Relaxed structures from a DFT study of these cases:
- tricarbonyl(trimethylenemethane)ruthenium adsorbed on a full inhibitor layer of (dimethylamino)trimethylsilane (bound by SiMe3(NMe2) + H* → SiC3H9* + C2H7N; 2.8 per nm²) on Cu2O(100) with 5.6 bridging OH per nm² (a model of copper's native oxide)
- the reaction Ru(tmm)(CO)3 → Ru(tmm)(CO)2* + CO (Ru(tmm)(CO)3 = tricarbonyl(trimethylenemethane)ruthenium) at a full inhibitor layer of (dimethylamino)trimethylsilane (bound by SiMe3(NMe2) + H* → SiC3H9* + C2H7N; 2.8 per nm²) on Cu2O(100) with 5.6 bridging OH per nm² (a model of copper's native oxide)
- the reaction O-H* + Ru(tmm)(CO)3 → O-Ru(CO)3(tmm·H)* (Ru(tmm)(CO)3 = tricarbonyl(trimethylenemethane)ruthenium) at a full inhibitor layer of (dimethylamino)trimethylsilane (bound by SiMe3(NMe2) + H* → SiC3H9* + C2H7N; 2.8 per nm²) on Cu2O(100) with 5.6 bridging OH per nm² (a model of copper's native oxide)
- tricarbonyl(trimethylenemethane)ruthenium adsorbed on a full inhibitor layer of (dimethylamino)trimethylsilane (bound by SiMe3(NMe2) + H* → SiC3H9* + C2H7N; 2.8 per nm²), less one molecule per cell, on Cu2O(100) with 5.6 bridging OH per nm² (a model of copper's native oxide)
- the reaction O-H* + Ru(tmm)(CO)3 → O-Ru(CO)3(tmm·H)* (Ru(tmm)(CO)3 = tricarbonyl(trimethylenemethane)ruthenium) at a full inhibitor layer of (dimethylamino)trimethylsilane (bound by SiMe3(NMe2) + H* → SiC3H9* + C2H7N; 2.8 per nm²), less one molecule per cell, on Cu2O(100) with 5.6 bridging OH per nm² (a model of copper's native oxide)
- the reaction Ru(tmm)(CO)3 → Ru(tmm)(CO)2* + CO (Ru(tmm)(CO)3 = tricarbonyl(trimethylenemethane)ruthenium) at a full inhibitor layer of (dimethylamino)trimethylsilane (bound by SiMe3(NMe2) + H* → SiC3H9* + C2H7N; 2.8 per nm²), less one molecule per cell, on Cu2O(100) with 5.6 bridging OH per nm² (a model of copper's native oxide)

They can include metastable forms and reference structures, such as a clean host or a free molecule. Learned potentials proposed many of the starting structures, and made any amorphous part.

A slab (C19Cu64H54O43RuSi4), relaxed in r2SCAN+rVV10 with the first 56 atoms held:
185
Lattice="11.9648 0 0 0 11.9648 0 0 0 30" pbc="T T F"
H 2.984 0.804 6.008
H 8.967 0.816 6.012
H 5.975 3.802 6.002
H 11.955 3.81 6.005
H 2.991 6.791 6.003
H 8.97 6.787 6
H 5.982 9.79 6.003
H 11.963 9.783 6.015
O 5.976 2.989 6.521
O 11.957 2.994 6.521
O 2.989 5.976 6.522
O 8.971 5.975 6.521
O 5.98 8.975 6.521
O 11.962 8.967 6.53
O 2.984 11.954 6.526
O 8.966 11.963 6.525
Cu 1.565 0.014 7.71
Cu 4.402 0.014 7.711
Cu 7.549 0.019 7.712
Cu 10.384 0.017 7.71
Cu 1.411 3.013 7.706
Cu 4.558 3.011 7.706
Cu 7.394 3.013 7.707
Cu 10.54 3.014 7.707
Cu 1.57 6.001 7.707
Cu 4.406 5.999 7.709
Cu 7.552 5.999 7.706
Cu 10.388 6.001 7.708
Cu 1.416 8.988 7.714
Cu 4.563 8.997 7.707
Cu 7.397 8.995 7.708
Cu 10.542 8.988 7.713
O 5.975 0.001 8.656
O 2.984 2.989 8.651
O 8.967 2.991 8.653
O 5.98 5.982 8.652
O 11.962 5.983 8.652
O 2.992 8.972 8.655
O 8.968 8.971 8.656
O 11.957 11.963 8.655
Cu 2.983 1.487 9.713
Cu 5.978 1.505 9.71
Cu 8.969 1.488 9.714
Cu 11.959 1.503 9.708
Cu 2.985 4.491 9.708
Cu 5.98 4.481 9.716
Cu 8.97 4.493 9.71
Cu 11.96 4.482 9.714
Cu 2.989 7.469 9.715
Cu 5.978 7.486 9.708
Cu 8.969 7.469 9.718
Cu 11.961 7.485 9.71
Cu 2.986 10.476 9.71
Cu 5.977 10.463 9.717
Cu 8.969 10.476 9.71
Cu 11.958 10.46 9.715
O 5.899 2.989 10.784
O 11.879 2.991 10.784
O 3.016 5.978 10.789
O 8.948 5.976 10.793
O 0.069 8.971 10.792
O 6.053 8.97 10.792
O 2.959 11.964 10.791
O 8.991 11.961 10.791
Cu 4.387 2.99 11.828
Cu 10.368 2.981 11.832
Cu 1.577 8.984 11.848
Cu 1.476 0.02 11.883
Cu 1.386 3.01 11.87
Cu 7.37 2.962 11.87
Cu 1.522 5.981 11.862
Cu 4.5 6.006 11.881
Cu 7.468 5.969 11.889
Cu 10.449 6 11.859
Cu 7.56 8.947 11.853
Cu 10.559 8.948 11.881
Cu 4.577 8.985 11.88
Cu 4.456 11.914 11.86
Cu 7.496 11.935 11.863
Cu 10.476 11.948 11.882
O 8.872 2.945 12.905
O 2.894 3.025 12.902
O 0.005 6.009 12.899
O 9.058 8.912 12.927
O 3.073 9.017 12.924
O 5.977 11.88 12.899
O 11.96 0.024 12.976
O 5.984 5.989 12.978
Cu 2.87 1.449 13.842
Cu 8.992 1.363 13.835
Cu 5.763 1.488 13.813
Cu 5.803 4.371 13.841
Cu 8.866 4.522 13.846
Cu 11.72 4.46 13.846
Cu 3.029 4.604 13.832
Cu 11.754 1.627 13.866
Cu 8.956 7.339 13.875
Cu 3.085 7.438 13.861
Cu 0.216 7.561 13.855
Cu 6.198 7.553 13.926
Cu 0.173 10.406 13.899
Cu 6.23 10.354 13.886
Cu 9.076 10.494 13.864
Cu 2.933 10.589 13.867
O 5.517 2.914 14.949
O 2.743 0.047 15.038
O 11.438 3.058 15.003
O 3.092 6.01 15.035
O 0.472 8.969 15.017
O 9.064 11.921 15.04
O 8.791 5.919 15.056
O 6.518 8.968 15.069
H 9.903 0.009 15.517
H 3.931 5.969 15.512
H 3.47 0.095 15.67
H 9.546 5.855 15.653
H 2.145 2.612 16.321
H 8.153 3.355 16.333
H 7.909 1.621 16.536
H 1.892 4.347 16.522
H 9.874 7.986 16.532
H 3.947 8.204 16.54
H 9.902 9.739 16.545
Si 5.774 2.847 16.581
Si 11.73 3.102 16.631
H 0.903 6.471 16.56
H 3.942 9.958 16.552
Si 0.243 8.865 16.656
Si 6.261 9.053 16.705
H 6.976 11.435 16.655
H 5.075 0.485 16.762
H 11.64 0.648 16.818
H 5.643 5.291 16.768
H 7.327 6.809 16.813
H 1.309 11.108 16.788
C 7.588 2.603 16.894
C 1.588 3.363 16.891
H 11.032 5.465 16.962
C 10.37 8.852 16.981
C 4.418 9.08 16.998
H 3.734 1.561 17.23
H 4.091 4.552 17.23
C 4.812 1.407 17.289
H 10.081 1.375 17.277
C 11.166 1.478 17.349
C 5.177 4.458 17.304
C 1.029 7.29 17.27
H 9.699 4.357 17.363
C 10.777 4.506 17.418
H 2.103 7.416 17.411
C 7.047 10.612 17.367
C 7.01 7.557 17.545
C 1.024 10.335 17.507
H 8.109 10.461 17.567
H 1.881 3.287 17.941
H 7.848 2.687 17.952
H 1.934 10.041 18.033
H 7.894 7.836 18.122
H 10.15 8.848 18.053
H 4.176 9.07 18.065
H 0.603 6.983 18.229
H 6.299 7.086 18.228
H 0.35 10.786 18.238
H 5.07 1.24 18.338
H 6.569 10.923 18.3
H 11.444 1.38 18.402
H 5.458 4.566 18.354
H 11.045 4.592 18.476
O 2.114 0.967 19.567
O 2.816 5.615 19.694
C 2.632 1.779 20.183
C 3.057 4.65 20.258
O 6.342 2.715 20.429
C 5.247 2.86 20.728
Ru 3.443 3.097 21.311
H 1.024 2.472 22.694
C 1.719 3.301 22.729
H 1.279 4.291 22.745
H 2.918 0.947 23.115
C 3.571 1.811 23.14
C 3.907 4.199 23.205
H 3.516 5.208 23.231
C 2.996 3.104 23.341
H 4.584 1.632 23.479
H 4.927 4.074 23.546

A slab (C19Cu64H54O43RuSi4), relaxed in r2SCAN+rVV10 with the first 56 atoms held:
185
Lattice="11.9648 0 0 0 11.9648 0 0 0 30" pbc="T T F"
H 2.984 0.804 6.008
H 8.967 0.816 6.012
H 5.975 3.802 6.002
H 11.955 3.81 6.005
H 2.991 6.791 6.003
H 8.97 6.787 6
H 5.982 9.79 6.003
H 11.963 9.783 6.015
O 5.976 2.989 6.521
O 11.957 2.994 6.521
O 2.989 5.976 6.522
O 8.971 5.975 6.521
O 5.98 8.975 6.521
O 11.962 8.967 6.53
O 2.984 11.954 6.526
O 8.966 11.963 6.525
Cu 1.565 0.014 7.71
Cu 4.402 0.014 7.711
Cu 7.549 0.019 7.712
Cu 10.384 0.017 7.71
Cu 1.411 3.013 7.706
Cu 4.558 3.011 7.706
Cu 7.394 3.013 7.707
Cu 10.54 3.014 7.707
Cu 1.57 6.001 7.707
Cu 4.406 5.999 7.709
Cu 7.552 5.999 7.706
Cu 10.388 6.001 7.708
Cu 1.416 8.988 7.714
Cu 4.563 8.997 7.707
Cu 7.397 8.995 7.708
Cu 10.542 8.988 7.713
O 5.975 0.001 8.656
O 2.984 2.989 8.651
O 8.967 2.991 8.653
O 5.98 5.982 8.652
O 11.962 5.983 8.652
O 2.992 8.972 8.655
O 8.968 8.971 8.656
O 11.957 11.963 8.655
Cu 2.983 1.487 9.713
Cu 5.978 1.505 9.71
Cu 8.969 1.488 9.714
Cu 11.959 1.503 9.708
Cu 2.985 4.491 9.708
Cu 5.98 4.481 9.716
Cu 8.97 4.493 9.71
Cu 11.96 4.482 9.714
Cu 2.989 7.469 9.715
Cu 5.978 7.486 9.708
Cu 8.969 7.469 9.718
Cu 11.961 7.485 9.71
Cu 2.986 10.476 9.71
Cu 5.977 10.463 9.717
Cu 8.969 10.476 9.71
Cu 11.958 10.46 9.715
O 8.942 -0.001 10.792
O 5.9 2.991 10.786
O 11.877 2.989 10.781
O 2.952 5.976 10.788
O 9.01 5.979 10.791
O 0.074 8.969 10.794
O 6.052 8.971 10.79
O 3.014 11.961 10.791
Cu 4.384 2.976 11.825
Cu 10.366 2.989 11.829
Cu 4.457 6.01 11.845
Cu 7.561 8.988 11.845
Cu 7.462 0.013 11.888
Cu 1.382 2.956 11.868
Cu 7.37 3.011 11.875
Cu 1.476 5.972 11.888
Cu 7.509 5.979 11.852
Cu 10.492 6.013 11.886
Cu 1.58 8.956 11.855
Cu 4.579 8.951 11.88
Cu 10.562 8.995 11.88
Cu 1.519 11.943 11.864
Cu 4.498 11.938 11.885
Cu 10.442 11.914 11.857
O 2.889 2.934 12.899
O 8.876 3.026 12.909
O 5.983 6.013 12.875
O 3.079 8.928 12.93
O 9.056 9.03 12.923
O 11.963 11.892 12.896
O 5.981 0.003 12.983
O 0.003 5.998 12.993
Cu 3.03 1.361 13.84
Cu 11.741 1.498 13.814
Cu 11.789 4.374 13.849
Cu 2.864 4.514 13.831
Cu 5.734 4.463 13.817
Cu 9.035 4.609 13.828
Cu 6.209 7.554 13.843
Cu 8.855 1.453 13.852
Cu 5.783 1.614 13.857
Cu 2.954 7.349 13.864
Cu 9.089 7.451 13.859
Cu 0.209 7.57 13.933
Cu 0.249 10.372 13.893
Cu 6.171 10.386 13.908
Cu 3.1 10.504 13.875
Cu 8.927 10.6 13.872
O 11.488 2.918 14.956
O 5.466 3.058 14.975
O 2.759 5.92 15.026
O 9.12 6.02 15.027
O 6.477 8.945 15.021
O 8.762 0.052 15.056
O 0.529 8.988 15.076
O 3.109 11.928 15.054
H 3.952 0.01 15.524
H 9.968 5.979 15.488
H 9.524 0.106 15.647
H 3.486 5.855 15.656
H 2.166 3.364 16.268
H 7.893 4.329 16.351
H 1.947 1.637 16.54
H 8.133 2.587 16.493
H 3.907 7.91 16.534
H 9.911 8.3 16.545
H 3.933 9.664 16.542
Si 11.763 2.845 16.586
Si 5.744 3.14 16.604
H 6.905 6.409 16.561
H 9.956 10.052 16.604
Si 6.238 8.804 16.656
Si 0.287 9.075 16.716
H 1.073 11.436 16.676
H 11.125 0.461 16.807
H 5.724 0.694 16.809
H 1.285 6.802 16.795
H 7.419 10.987 16.816
C 1.622 2.628 16.869
C 7.559 3.433 16.882
H 11.618 5.288 16.85
H 5.013 5.494 16.866
C 4.402 8.777 16.98
C 10.41 9.149 17.022
H 9.754 1.518 17.235
H 10.057 4.521 17.224
H 4.148 1.365 17.3
C 10.836 1.39 17.306
C 5.23 1.511 17.345
H 3.687 4.379 17.282
C 11.14 4.433 17.336
C 4.762 4.545 17.348
C 7.049 7.237 17.258
H 8.127 7.369 17.363
C 1.119 10.607 17.385
C 1.003 7.554 17.537
C 7 10.272 17.531
H 2.175 10.424 17.587
H 1.911 2.754 17.916
H 7.799 3.565 17.94
H 1.905 7.804 18.099
H 4.183 8.779 18.052
H 10.177 9.121 18.09
H 6.264 10.793 18.146
H 6.646 6.939 18.23
H 0.293 7.1 18.232
H 7.816 9.944 18.179
H 0.649 10.927 18.319
H 11.079 1.259 18.365
H 5.539 1.435 18.391
H 11.376 4.5 18.402
H 5.011 4.663 18.407
H 8.013 0.222 18.995
H 8.393 1.974 19.396
C 8.195 0.972 19.755
O 4.548 11.162 20.219
C 5.364 11.819 20.681
H 8.142 10.474 20.785
O 5.532 3.649 20.913
C 8.756 0.578 21.009
C 5.964 2.614 21.145
Ru 6.753 0.904 21.476
C 8.326 11.269 21.498
H 9.027 2.628 21.667
C 8.817 1.616 21.992
H 8.627 10.96 22.491
H 9.124 1.365 23
C 6.146 0.7 23.28
O 5.827 0.577 24.371

A slab (C16Cu64H46O43RuSi3), relaxed in r2SCAN+rVV10 with the first 56 atoms held:
173
Lattice="11.9648 0 0 0 11.9648 0 0 0 27.5" pbc="T T F"
H 2.984 0.804 6.008
H 8.967 0.816 6.012
H 5.975 3.802 6.002
H 11.955 3.81 6.005
H 2.991 6.791 6.003
H 8.97 6.787 6
H 5.982 9.79 6.003
H 11.963 9.783 6.015
O 5.976 2.989 6.521
O 11.957 2.994 6.521
O 2.989 5.976 6.522
O 8.971 5.975 6.521
O 5.98 8.975 6.521
O 11.962 8.967 6.53
O 2.984 11.954 6.526
O 8.966 11.963 6.525
Cu 1.565 0.014 7.71
Cu 4.402 0.014 7.711
Cu 7.549 0.019 7.711
Cu 10.384 0.017 7.71
Cu 1.411 3.013 7.706
Cu 4.558 3.011 7.706
Cu 7.394 3.013 7.707
Cu 10.54 3.014 7.707
Cu 1.57 6.001 7.706
Cu 4.406 5.999 7.708
Cu 7.552 5.999 7.706
Cu 10.388 6.001 7.708
Cu 1.416 8.988 7.714
Cu 4.563 8.997 7.706
Cu 7.397 8.995 7.708
Cu 10.542 8.988 7.713
O 5.975 0.001 8.656
O 2.984 2.989 8.651
O 8.967 2.991 8.653
O 5.98 5.982 8.652
O 11.962 5.983 8.652
O 2.992 8.972 8.655
O 8.968 8.971 8.656
O 11.957 11.963 8.655
Cu 2.983 1.487 9.713
Cu 5.978 1.505 9.71
Cu 8.969 1.488 9.714
Cu 11.959 1.503 9.708
Cu 2.985 4.491 9.708
Cu 5.98 4.481 9.716
Cu 8.97 4.493 9.71
Cu 11.96 4.482 9.714
Cu 2.989 7.469 9.715
Cu 5.978 7.486 9.708
Cu 8.969 7.469 9.718
Cu 11.961 7.485 9.71
Cu 2.986 10.476 9.71
Cu 5.977 10.463 9.717
Cu 8.969 10.476 9.71
Cu 11.958 10.46 9.715
O 5.9 2.991 10.782
O 11.915 2.99 10.785
O 2.981 5.976 10.789
O 8.956 5.978 10.793
O 0.076 8.97 10.789
O 6.036 8.97 10.796
O 2.978 11.963 10.791
O 8.957 11.962 10.792
Cu 4.406 2.985 11.848
Cu 7.385 2.985 11.846
Cu 10.392 2.985 11.813
Cu 1.494 0.017 11.876
Cu 1.421 2.985 11.875
Cu 1.497 5.949 11.874
Cu 4.463 6.023 11.879
Cu 7.46 6.002 11.869
Cu 10.45 5.979 11.87
Cu 1.577 8.966 11.854
Cu 4.564 8.966 11.893
Cu 7.549 8.964 11.853
Cu 10.56 8.964 11.868
Cu 4.461 11.909 11.878
Cu 7.461 11.93 11.867
Cu 10.45 11.952 11.87
O 11.956 0.017 12.935
O 2.919 2.984 12.927
O 8.893 2.983 12.875
O 11.958 5.945 12.932
O 5.962 6.055 12.943
O 3.061 8.965 12.945
O 9.06 8.961 12.913
O 5.962 11.872 12.94
Cu 8.868 1.412 13.826
Cu 5.877 1.517 13.82
Cu 5.878 4.444 13.82
Cu 8.866 4.552 13.828
Cu 8.972 10.541 13.848
Cu 2.958 1.409 13.864
Cu 11.689 1.567 13.878
Cu 11.689 4.397 13.877
Cu 2.962 4.559 13.865
Cu 2.977 7.383 13.878
Cu 8.97 7.383 13.852
Cu 0.157 7.523 13.853
Cu 6.201 7.582 13.939
Cu 6.203 10.345 13.934
Cu 0.155 10.401 13.852
Cu 2.974 10.548 13.877
O 5.736 2.98 14.931
O 8.792 0.001 15.014
O 11.31 2.982 15
O 8.788 5.96 15.021
O 0.386 8.962 14.98
O 2.904 0.005 15.065
O 2.913 5.962 15.068
O 6.516 8.965 15.122
H 3.71 0.032 15.597
H 9.52 0.06 15.645
H 3.723 5.936 15.594
H 9.519 5.9 15.648
H 11.851 2.983 15.803
H 1.731 2.075 16.548
H 9.758 8.071 16.502
H 3.942 9.847 16.542
H 9.751 9.826 16.457
H 8.177 2.076 16.619
Si 5.893 2.98 16.574
H 8.194 3.844 16.61
H 1.728 3.918 16.556
H 3.945 8.095 16.563
Si 0.107 8.963 16.609
H 5.447 5.404 16.741
H 0.628 6.548 16.75
H 0.616 11.381 16.746
H 5.413 0.564 16.758
H 7.229 6.683 16.792
Si 6.253 8.975 16.758
H 7.179 11.288 16.765
C 10.236 8.962 16.92
H 3.948 1.539 17.03
C 7.696 2.966 17.031
H 3.97 4.451 17.037
C 4.403 8.977 17.021
C 1.633 2.994 17.121
C 5.019 1.467 17.23
C 5.044 4.51 17.226
C 0.864 10.502 17.347
C 0.867 7.429 17.353
H 1.954 7.506 17.396
H 1.952 10.43 17.38
O 10.28 0.655 17.547
C 7.009 7.451 17.538
C 7.012 10.51 17.513
O 10.271 5.309 17.554
C 10.885 1.545 17.941
C 10.88 4.422 17.947
H 7.951 7.694 18.031
H 10.016 8.988 17.991
H 7.982 10.285 17.956
H 7.848 2.97 18.115
H 4.13 8.989 18.081
H 5.148 1.351 18.31
H 5.186 4.633 18.303
H 6.343 7.02 18.289
H 6.373 10.919 18.3
H 0.488 7.265 18.366
H 0.495 10.664 18.364
C 2.04 2.988 18.495
Ru 11.929 2.984 18.641
H 1.849 0.836 18.663
H 1.839 5.139 18.683
C 1.778 1.775 19.198
C 1.772 4.195 19.209
H 1.962 1.74 20.265
H 1.956 4.221 20.276
C 11.12 2.977 20.373
O 10.666 2.972 21.422

A slab (C16Cu64H46O43RuSi3), relaxed in r2SCAN+rVV10 with the first 56 atoms held:
173
Lattice="11.9648 0 0 0 11.9648 0 0 0 27.5" pbc="T T F"
H 2.984 0.804 6.008
H 8.967 0.816 6.012
H 5.975 3.802 6.002
H 11.955 3.81 6.005
H 2.991 6.791 6.003
H 8.97 6.787 6
H 5.982 9.79 6.003
H 11.963 9.783 6.015
O 5.976 2.989 6.521
O 11.957 2.994 6.521
O 2.989 5.976 6.522
O 8.971 5.975 6.521
O 5.98 8.975 6.521
O 11.962 8.967 6.53
O 2.984 11.954 6.526
O 8.966 11.963 6.525
Cu 1.565 0.014 7.71
Cu 4.402 0.014 7.711
Cu 7.549 0.019 7.711
Cu 10.384 0.017 7.71
Cu 1.411 3.013 7.706
Cu 4.558 3.011 7.706
Cu 7.394 3.013 7.707
Cu 10.54 3.014 7.707
Cu 1.57 6.001 7.706
Cu 4.406 5.999 7.708
Cu 7.552 5.999 7.706
Cu 10.388 6.001 7.708
Cu 1.416 8.988 7.714
Cu 4.563 8.997 7.706
Cu 7.397 8.995 7.708
Cu 10.542 8.988 7.713
O 5.975 0.001 8.656
O 2.984 2.989 8.651
O 8.967 2.991 8.653
O 5.98 5.982 8.652
O 11.962 5.983 8.652
O 2.992 8.972 8.655
O 8.968 8.971 8.656
O 11.957 11.963 8.655
Cu 2.983 1.487 9.713
Cu 5.978 1.505 9.71
Cu 8.969 1.488 9.714
Cu 11.959 1.503 9.708
Cu 2.985 4.491 9.708
Cu 5.98 4.481 9.716
Cu 8.97 4.493 9.71
Cu 11.96 4.482 9.714
Cu 2.989 7.469 9.715
Cu 5.978 7.486 9.708
Cu 8.969 7.469 9.718
Cu 11.961 7.485 9.71
Cu 2.986 10.476 9.71
Cu 5.977 10.463 9.717
Cu 8.969 10.476 9.71
Cu 11.958 10.46 9.715
O 5.911 2.99 10.788
O 11.919 2.99 10.788
O 2.968 5.976 10.789
O 8.961 5.978 10.793
O 0.078 8.97 10.789
O 6.031 8.97 10.789
O 2.991 11.962 10.791
O 8.957 11.963 10.791
Cu 10.403 2.988 11.829
Cu 7.547 8.965 11.833
Cu 1.499 0.023 11.867
Cu 10.451 -0.001 11.865
Cu 1.43 2.977 11.876
Cu 4.42 2.979 11.86
Cu 7.394 2.987 11.862
Cu 1.484 5.963 11.877
Cu 4.451 5.983 11.873
Cu 7.459 5.967 11.861
Cu 10.45 5.989 11.877
Cu 1.58 8.971 11.853
Cu 4.565 8.962 11.889
Cu 10.561 8.972 11.866
Cu 4.467 11.944 11.888
Cu 7.466 11.963 11.875
O 11.956 0.027 12.924
O 2.928 2.966 12.934
O 8.903 2.986 12.894
O 5.956 5.969 12.928
O 11.952 5.982 12.945
O 3.067 8.965 12.94
O 9.05 8.973 12.896
O 5.966 11.938 12.951
Cu 5.862 4.381 13.85
Cu 8.884 4.564 13.833
Cu 8.953 7.399 13.837
Cu 0.168 10.411 13.838
Cu 8.981 10.555 13.829
Cu 2.956 1.404 13.893
Cu 8.911 1.424 13.855
Cu 5.872 1.532 13.913
Cu 11.736 1.573 13.888
Cu 11.737 4.424 13.889
Cu 2.908 4.545 13.866
Cu 2.952 7.378 13.863
Cu 6.163 7.523 13.881
Cu 0.162 7.559 13.869
Cu 6.175 10.353 13.86
Cu 3.006 10.559 13.857
O 9.01 0.002 15.024
O 5.697 2.974 15.037
O 11.385 2.998 15.002
O 8.79 5.984 15.013
O 6.443 8.939 15.024
O 0.403 8.998 14.998
O 2.821 5.961 15.051
O 2.997 11.956 15.086
H 3.605 5.932 15.614
H 9.529 5.946 15.632
H 2.159 11.901 15.563
H 8.233 11.931 15.595
H 11.909 2.998 15.816
H 3.875 9.879 16.449
H 3.863 8.118 16.482
H 9.701 8.291 16.46
H 9.854 10.052 16.455
H 1.767 3.962 16.629
H 8.161 4.076 16.601
H 5.413 5.575 16.573
Si 0.103 9.051 16.621
H 1.788 2.125 16.696
H 8.224 2.316 16.708
Si 5.887 3.135 16.671
Si 6.165 9.026 16.652
H 6.434 11.477 16.66
H 0.617 6.646 16.841
H 0.452 11.489 16.79
H 4.424 1.127 16.915
H 7.334 6.836 16.853
C 4.323 9.004 16.931
C 10.234 9.133 16.911
C 7.704 3.205 17.077
H 3.972 4.636 17.067
C 1.649 3.062 17.227
C 5.055 4.733 17.175
H 7.93 10.677 17.22
C 0.855 10.618 17.319
H 1.945 10.618 17.251
C 6.84 10.656 17.258
C 0.857 7.543 17.417
O 10.305 5.428 17.493
H 1.944 7.619 17.462
C 7.011 7.617 17.545
C 5.053 1.729 17.578
O 10.186 0.744 17.747
C 10.879 4.533 17.921
H 4.061 9.024 17.992
H 9.993 9.158 17.977
H 5.777 1.068 18.052
C 10.823 1.642 18.054
H 7.9 7.972 18.069
H 7.875 3.274 18.155
H 5.258 4.972 18.222
H 6.347 7.165 18.284
H 6.546 10.837 18.296
H 4.413 2.127 18.368
H 0.474 7.411 18.433
H 0.585 10.734 18.373
C 2.004 3.107 18.613
Ru 11.889 3.11 18.69
H 1.803 5.262 18.72
H 1.806 0.963 18.854
C 1.713 4.337 19.275
C 1.709 1.919 19.351
H 1.859 4.4 20.347
H 1.86 1.922 20.424
C 11.033 3.182 20.393
O 10.559 3.229 21.433

A slab (C16Cu64H46O43RuSi3), relaxed in r2SCAN+rVV10 with the first 56 atoms held:
173
Lattice="11.9648 0 0 0 11.9648 0 0 0 27.5" pbc="T T F"
H 2.984 0.804 6.008
H 8.967 0.816 6.012
H 5.975 3.802 6.002
H 11.955 3.81 6.005
H 2.991 6.791 6.003
H 8.97 6.787 6
H 5.982 9.79 6.003
H 11.963 9.783 6.015
O 5.976 2.989 6.521
O 11.957 2.994 6.521
O 2.989 5.976 6.522
O 8.971 5.975 6.521
O 5.98 8.975 6.521
O 11.962 8.967 6.53
O 2.984 11.954 6.526
O 8.966 11.963 6.525
Cu 1.565 0.014 7.71
Cu 4.402 0.014 7.711
Cu 7.549 0.019 7.711
Cu 10.384 0.017 7.71
Cu 1.411 3.013 7.706
Cu 4.558 3.011 7.706
Cu 7.394 3.013 7.707
Cu 10.54 3.014 7.707
Cu 1.57 6.001 7.706
Cu 4.406 5.999 7.708
Cu 7.552 5.999 7.706
Cu 10.388 6.001 7.708
Cu 1.416 8.988 7.714
Cu 4.563 8.997 7.706
Cu 7.397 8.995 7.708
Cu 10.542 8.988 7.713
O 5.975 0.001 8.656
O 2.984 2.989 8.651
O 8.967 2.991 8.653
O 5.98 5.982 8.652
O 11.962 5.983 8.652
O 2.992 8.972 8.655
O 8.968 8.971 8.656
O 11.957 11.963 8.655
Cu 2.983 1.487 9.713
Cu 5.978 1.505 9.71
Cu 8.969 1.488 9.714
Cu 11.959 1.503 9.708
Cu 2.985 4.491 9.708
Cu 5.98 4.481 9.716
Cu 8.97 4.493 9.71
Cu 11.96 4.482 9.714
Cu 2.989 7.469 9.715
Cu 5.978 7.486 9.708
Cu 8.969 7.469 9.718
Cu 11.961 7.485 9.71
Cu 2.986 10.476 9.71
Cu 5.977 10.463 9.717
Cu 8.969 10.476 9.71
Cu 11.958 10.46 9.715
O 5.902 2.991 10.782
O 11.916 2.99 10.785
O 2.984 5.976 10.789
O 8.956 5.978 10.793
O 0.076 8.97 10.789
O 6.036 8.97 10.797
O 2.98 11.963 10.79
O 8.957 11.962 10.791
Cu 4.409 2.988 11.848
Cu 7.388 2.986 11.847
Cu 10.394 2.986 11.815
Cu 1.496 0.019 11.875
Cu 1.423 2.988 11.876
Cu 1.499 5.952 11.873
Cu 4.465 6.027 11.879
Cu 7.461 6.007 11.87
Cu 10.451 5.98 11.869
Cu 1.577 8.968 11.855
Cu 4.564 8.969 11.895
Cu 7.549 8.968 11.852
Cu 10.561 8.968 11.868
Cu 4.462 11.91 11.878
Cu 7.462 11.93 11.868
Cu 10.45 11.955 11.87
O 11.957 0.021 12.933
O 2.922 2.99 12.926
O 8.894 2.984 12.877
O 11.959 5.949 12.929
O 5.963 6.065 12.945
O 3.061 8.969 12.945
O 9.061 8.967 12.912
O 5.963 11.874 12.94
Cu 8.875 1.414 13.829
Cu 5.888 1.521 13.817
Cu 5.889 4.453 13.822
Cu 8.872 4.555 13.828
Cu 2.957 1.414 13.863
Cu 11.699 1.572 13.877
Cu 11.699 4.4 13.877
Cu 2.965 4.564 13.866
Cu 2.981 7.387 13.88
Cu 8.979 7.389 13.852
Cu 0.152 7.527 13.852
Cu 6.207 7.591 13.941
Cu 0.151 10.407 13.854
Cu 6.209 10.352 13.941
Cu 8.983 10.545 13.852
Cu 2.973 10.552 13.877
O 5.753 2.986 14.926
O 8.811 0.004 15.021
O 11.326 2.986 15.003
O 8.803 5.965 15.019
O 0.378 8.966 14.98
O 2.907 0.01 15.064
O 2.921 5.966 15.069
O 6.529 8.972 15.126
H 3.715 0.037 15.592
H 9.547 0.064 15.641
H 3.732 5.94 15.593
H 9.537 5.905 15.643
H 11.872 2.986 15.803
H 3.947 8.118 16.537
H 9.755 8.084 16.488
H 9.753 9.84 16.495
H 1.741 2.048 16.56
H 8.202 2.102 16.609
Si 5.906 2.98 16.57
H 1.746 3.891 16.553
H 8.196 3.87 16.615
Si 0.106 8.964 16.611
H 3.964 9.871 16.567
H 5.446 0.559 16.729
H 5.444 5.398 16.76
H 0.622 6.547 16.753
H 7.214 6.668 16.776
Si 6.263 8.971 16.763
H 7.243 11.263 16.789
H 0.608 11.384 16.758
C 10.237 8.961 16.93
H 3.975 1.52 17.025
C 7.709 2.983 17.029
H 3.97 4.434 17.024
C 4.412 8.982 17.022
C 1.646 2.972 17.125
C 5.048 1.453 17.216
C 5.041 4.496 17.228
C 0.873 7.43 17.348
C 0.867 10.501 17.349
H 1.961 7.504 17.372
H 1.956 10.433 17.368
C 7.011 7.435 17.528
C 7.025 10.496 17.537
O 10.28 0.655 17.571
O 10.289 5.308 17.557
C 10.892 1.542 17.961
C 10.897 4.421 17.951
H 7.963 7.664 18.009
H 10.021 8.957 18.002
H 7.97 10.254 18.026
H 7.861 2.98 18.113
H 4.136 8.968 18.08
H 5.187 1.325 18.293
H 5.167 4.608 18.309
H 6.35 7.009 18.285
H 6.362 10.928 18.29
H 0.512 7.271 18.368
H 0.51 10.655 18.371
C 2.056 2.977 18.498
Ru 11.945 2.982 18.648
H 1.853 0.827 18.684
H 1.862 5.13 18.667
C 1.786 1.77 19.212
C 1.791 4.191 19.202
H 1.971 1.743 20.279
H 1.976 4.226 20.268
C 11.136 2.99 20.38
O 10.679 2.992 21.428
